Relaxed structures from a DFT study of gaseous Mo(CO)3(PF3); name: tricarbonyl(trifluorophosphine)molybdenum

They can include metastable forms and fragments. An ion may have rearranged or come apart. Learned potentials proposed many of the starting structures.

The neutral form of Mo(CO)3(PF3) (3 C, 3 F, 1 Mo, 3 O and 1 P atoms, singlet), relaxed in ωB97X-D3(BJ):
11
pbc="F F F"
Mo 0.02 0.017 1.001
C 0.169 1.534 -0.168
O 0.281 2.432 -0.877
C 1.623 0.771 2.034
O 2.571 1.216 2.478
C 1.284 -0.865 -0.144
O 2.049 -1.369 -0.84
F -2.067 -2.257 -0.49
P -1.613 -0.753 -0.475
F -3.042 -0.102 -0.524
F -1.275 -0.625 -1.994

The cation of Mo(CO)3(PF3) (3 C, 3 F, 1 Mo, 3 O and 1 P atoms, charge +1, doublet), relaxed in ωB97X-D3(BJ):
11
pbc="F F F"
Mo 1.175 -0.045 -0.09
C 0.989 -1.973 -0.917
O 0.84 -2.997 -1.357
C 1.401 1.872 0.756
O 1.471 2.91 1.181
C 0.115 0.903 -1.476
O -0.495 1.453 -2.254
F -1.72 -1.642 0.296
P -0.904 -0.441 0.813
F -1.972 0.667 0.714
F -0.898 -0.708 2.335

The anion of Mo(CO)3(PF3) (3 C, 3 F, 1 Mo, 3 O and 1 P atoms, charge -1, doublet), relaxed in ωB97X-D3(BJ):
11
pbc="F F F"
Mo 0.684 0.691 0.542
C -0.408 -0.544 1.502
O -1.068 -1.294 2.102
C -0.714 2.136 0.787
O -1.586 2.887 0.913
C 2.225 -0.621 0.574
O 3.034 -1.448 0.575
F -0.161 -1.75 -1.558
P -0.262 -0.189 -1.231
F 0.095 0.262 -2.736
F -1.841 -0.13 -1.47
